Relaxed structures: P4/mmm TiAl(110) on R-3m KLuS2(0001)

5 cells of TiAl(110) on 6 of KLuS2(0001), with [1-10] along [11-20]; the film is strained by +0.5% and −1.0% in the plane and +0.4% along its normal. The learned potential PET-MAD placed the film on the substrate, for up to three pairs of terminations. DFT then relaxed up to 6 Å on each side of the interface, with the rest of the substrate held and the rest of the film rigid, and the same atoms of each slab alone.

The interface (30 Al, 18 K, 18 Lu, 36 S and 30 Ti atoms), relaxed in r2SCAN+rVV10:
132
Lattice="-1.9641 3.4019 0 -17.6768 -10.2057 0 0 0 48" pbc="T T F"
K -15.732 -6.817 6.761
K -9.84 -3.416 6.761
K -3.948 -0.014 6.761
S -17.683 -7.94 8.65
S -13.747 -7.936 8.631
S -11.791 -4.538 8.65
S -7.855 -4.534 8.631
S -5.898 -1.136 8.65
S -1.962 -1.132 8.631
Lu -15.734 -9.082 10.112
Lu -13.736 -5.664 10.088
Lu -9.841 -5.68 10.112
Lu -7.844 -2.262 10.088
Lu -3.949 -2.278 10.112
Lu -1.952 1.14 10.088
S -15.705 -6.799 11.563
S -11.794 -6.809 11.567
S -9.813 -3.397 11.563
S -5.902 -3.407 11.567
S -3.921 0.005 11.563
S -0.009 -0.005 11.567
K -17.677 -7.938 13.694
K -13.749 -7.938 13.694
K -11.784 -4.536 13.694
K -7.856 -4.536 13.694
K -5.892 -1.134 13.694
K -1.964 -1.134 13.694
S -15.713 -9.072 15.869
S -13.749 -5.67 15.869
S -9.82 -5.67 15.869
S -7.856 -2.268 15.869
S -3.928 -2.268 15.869
S -1.964 1.134 15.869
Lu -15.713 -6.804 17.32
Lu -11.784 -6.804 17.32
Lu -9.82 -3.402 17.32
Lu -5.892 -3.402 17.32
Lu -3.928 0 17.32
Lu 0 0 17.32
S -17.677 -7.938 18.771
S -13.749 -7.938 18.771
S -11.784 -4.536 18.771
S -7.856 -4.536 18.771
S -5.892 -1.134 18.771
S -1.964 -1.134 18.771
K -15.713 -9.072 20.946
K -13.749 -5.67 20.946
K -9.82 -5.67 20.946
K -7.856 -2.268 20.946
K -3.928 -2.268 20.946
K -1.964 1.134 20.946
S -17.67 -10.201 23.099
S -15.722 -6.808 23.108
S -11.774 -6.797 23.111
S -9.83 -3.407 23.109
S -5.886 -3.397 23.093
S -3.936 -0.004 23.099
Lu -17.701 -7.951 24.581
Lu -13.736 -7.93 24.562
Lu -11.803 -4.546 24.596
Lu -7.842 -4.527 24.557
Lu -5.911 -1.144 24.569
Lu -1.951 -1.126 24.555
S -15.723 -9.076 25.994
S -13.757 -5.674 25.998
S -9.815 -5.666 26.007
S -7.853 -2.265 25.985
S -3.934 -2.271 25.986
S -1.977 1.127 25.989
K -15.725 -6.809 27.957
K -9.779 -3.377 27.963
K -3.957 -0.017 27.954
Al -14.842 -8.517 31.383
Ti -17.604 -7.843 31.419
Al -11.3 -6.471 31.397
Ti -14.047 -5.789 31.423
Al -7.787 -4.444 31.381
Al -4.223 -2.386 31.38
Ti -6.988 -1.714 31.39
Al -0.714 -0.359 31.395
Ti -10.531 -3.759 31.467
Ti -3.447 0.331 31.471
Al -15.826 -6.817 33.324
Al -12.294 -4.777 33.346
Al -8.749 -2.731 33.329
Al -5.227 -0.697 33.331
Al -1.68 1.35 33.344
Ti -16.608 -9.536 33.388
Ti -13.08 -7.5 33.391
Ti -9.537 -5.454 33.414
Ti -6.006 -3.415 33.371
Ti -2.473 -1.375 33.416
Al -14.844 -8.518 35.356
Ti -17.59 -7.835 35.368
Al -11.311 -6.478 35.363
Ti -14.062 -5.799 35.369
Al -7.767 -4.432 35.358
Ti -10.519 -3.753 35.374
Al -4.244 -2.398 35.358
Ti -6.988 -1.714 35.364
Al -0.699 -0.351 35.363
Ti -3.455 0.326 35.374
Ti -16.61 -9.538 37.345
Ti -13.075 -7.497 37.345
Al -15.827 -6.817 37.347
Ti -9.54 -5.456 37.345
Al -12.292 -4.776 37.347
Ti -6.004 -3.415 37.345
Al -8.756 -2.735 37.347
Ti -2.469 -1.373 37.345
Al -5.221 -0.694 37.347
Al -1.685 1.347 37.347
Ti -17.595 -7.838 39.322
Ti -14.06 -5.797 39.322
Ti -10.524 -3.756 39.322
Ti -6.989 -1.715 39.322
Ti -3.454 0.326 39.322
Al -14.845 -8.518 39.353
Al -11.31 -6.477 39.353
Al -7.775 -4.436 39.353
Al -4.239 -2.394 39.353
Al -0.704 -0.353 39.353
Ti -16.614 -9.539 41.298
Ti -13.079 -7.498 41.298
Al -15.83 -6.816 41.291
Ti -9.544 -5.457 41.298
Al -12.294 -4.775 41.291
Ti -6.008 -3.416 41.298
Al -8.759 -2.734 41.291
Ti -2.473 -1.374 41.298
Al -5.224 -0.692 41.291
Al -1.688 1.349 41.291

The strained slab of P4/mmm TiAl(110) alone (30 Al and 30 Ti atoms), relaxed in r2SCAN+rVV10:
60
Lattice="-1.9641 3.4019 0 -17.6768 -10.2057 0 0 0 23.04" pbc="T T F"
Al -14.842 -8.521 6.558
Ti -17.592 -7.841 6.584
Al -11.307 -6.48 6.559
Ti -14.057 -5.8 6.584
Al -7.772 -4.439 6.559
Ti -10.521 -3.758 6.583
Al -4.236 -2.398 6.559
Ti -6.986 -1.717 6.584
Al -0.701 -0.357 6.559
Ti -3.451 0.324 6.584
Al -15.824 -6.821 8.493
Al -12.288 -4.78 8.493
Al -8.753 -2.738 8.493
Al -5.218 -0.697 8.493
Al -1.682 1.344 8.493
Ti -16.609 -9.542 8.551
Ti -13.074 -7.501 8.551
Ti -9.538 -5.46 8.551
Ti -6.003 -3.419 8.552
Ti -2.468 -1.378 8.552
Al -14.841 -8.523 10.516
Ti -17.591 -7.842 10.526
Al -11.306 -6.481 10.515
Ti -14.055 -5.801 10.526
Al -7.77 -4.44 10.516
Ti -10.52 -3.76 10.526
Al -4.235 -2.399 10.516
Ti -6.985 -1.719 10.526
Al -0.7 -0.358 10.516
Ti -3.449 0.322 10.526
Ti -16.607 -9.543 12.499
Ti -13.072 -7.502 12.499
Al -15.823 -6.823 12.501
Ti -9.536 -5.461 12.499
Al -12.288 -4.782 12.501
Ti -6.001 -3.42 12.499
Al -8.753 -2.74 12.501
Ti -2.466 -1.379 12.499
Al -5.217 -0.699 12.501
Al -1.682 1.342 12.501
Al -14.842 -8.523 14.506
Ti -17.592 -7.844 14.476
Al -11.306 -6.482 14.506
Ti -14.056 -5.803 14.476
Al -7.771 -4.441 14.506
Ti -10.521 -3.762 14.476
Al -4.236 -2.4 14.506
Ti -6.986 -1.72 14.476
Al -0.7 -0.359 14.506
Ti -3.45 0.321 14.476
Al -15.826 -6.821 16.445
Al -12.291 -4.78 16.445
Al -8.755 -2.739 16.445
Al -5.22 -0.698 16.445
Al -1.685 1.343 16.445
Ti -16.611 -9.544 16.452
Ti -13.076 -7.503 16.452
Ti -9.54 -5.462 16.452
Ti -6.005 -3.421 16.452
Ti -2.47 -1.38 16.452
